Relaxed surfaces of RuB2 (Pmmn)

Miller indices refer to the conventional cell with roughly a = 2.9 Å, b = 4.6 Å, c = 4.0 Å. A slab's termination, or an adsorbate's site, needn't be the most stable one. Unless it was free, the lattice is the bulk crystal's, which may come from another functional.

A (110) slab (12 B and 6 Ru atoms), relaxed in RPBE:
18
Lattice="4.0693 0 0 0 5.4967 0 0 0 20.3007" pbc="T T F"
B 1.456 0.13 7.37
B 2.614 2.878 7.37
Ru 3.451 0.954 7.761
Ru 0.618 3.702 7.761
B 1.458 1.731 8.05
B 2.611 4.479 8.05
B 2.582 1.357 9.673
B 1.487 4.105 9.673
Ru 0.612 2.135 10.15
Ru 3.457 4.883 10.15
B 1.487 0.164 10.628
B 2.582 2.912 10.628
B 1.458 2.538 12.251
B 2.611 5.287 12.251
Ru 0.618 0.567 12.54
Ru 3.451 3.315 12.54
B 2.614 1.391 12.93
B 1.456 4.139 12.93

A (110) slab with H added as an adsorbate (24 B, 1 H and 12 Ru atoms), relaxed in RPBE with the first 20 atoms held:
37
Lattice="4.0693 5.4967 0 -4.0693 5.4967 0 0 0 20.3007" pbc="T T F"
B -1.456 2.878 6.12
B -2.614 5.626 6.12
B 1.456 5.626 6.12
B -1.456 8.375 6.12
Ru -0.618 0.954 6.511
Ru 0.618 3.702 6.511
Ru -0.618 6.45 6.511
Ru 0.618 9.199 6.511
B -1.458 4.479 6.8
B 2.611 4.479 6.8
B -2.611 7.228 6.8
B 1.458 7.228 6.8
B -2.582 4.105 8.423
B 1.487 4.105 8.423
B -1.487 6.853 8.423
B 2.582 6.853 8.423
Ru 0.612 2.135 8.9
Ru -0.612 4.883 8.9
Ru 3.457 4.883 8.9
Ru 0.612 7.631 8.9
B -1.488 2.9 9.393
B -2.588 5.663 9.376
B 1.491 5.66 9.392
B -1.488 8.41 9.369
B 1.462 2.538 10.988
B -1.471 5.275 11.005
B 2.616 5.331 10.971
B 1.491 7.984 10.987
Ru -0.6 3.327 11.269
Ru 0.571 6.024 11.279
Ru -3.444 6.052 11.279
Ru -0.607 8.814 11.272
B -2.621 4.109 11.66
B 1.471 4.152 11.657
B -1.458 6.892 11.664
B 2.563 6.844 11.953
H 2.537 6.866 13.165

A (110) slab with H added as an adsorbate (24 B, 1 H and 12 Ru atoms), relaxed in RPBE with the first 20 atoms held:
37
Lattice="4.0693 5.4967 0 -4.0693 5.4967 0 0 0 20.3007" pbc="T T F"
B -1.456 2.878 6.12
B -2.614 5.626 6.12
B 1.456 5.626 6.12
B -1.456 8.375 6.12
Ru -0.618 0.954 6.511
Ru 0.618 3.702 6.511
Ru -0.618 6.45 6.511
Ru 0.618 9.199 6.511
B -1.458 4.479 6.8
B 2.611 4.479 6.8
B -2.611 7.228 6.8
B 1.458 7.228 6.8
B -2.582 4.105 8.423
B 1.487 4.105 8.423
B -1.487 6.853 8.423
B 2.582 6.853 8.423
Ru 0.612 2.135 8.9
Ru -0.612 4.883 8.9
Ru 3.457 4.883 8.9
Ru 0.612 7.631 8.9
B -1.487 2.91 9.383
B -2.572 5.66 9.367
B 1.483 5.665 9.379
B -1.483 8.411 9.364
B 1.435 2.554 10.977
B -1.472 5.303 10.968
B 2.593 5.294 10.99
B 1.444 8.035 11.042
Ru -0.637 3.328 11.3
Ru -3.495 6.086 11.344
Ru 0.608 6.064 11.3
Ru -0.65 8.816 11.279
B -2.628 4.153 11.641
B 1.444 4.145 11.696
B -1.451 6.909 11.653
B 2.595 6.887 11.719
H -3.223 6.035 12.953
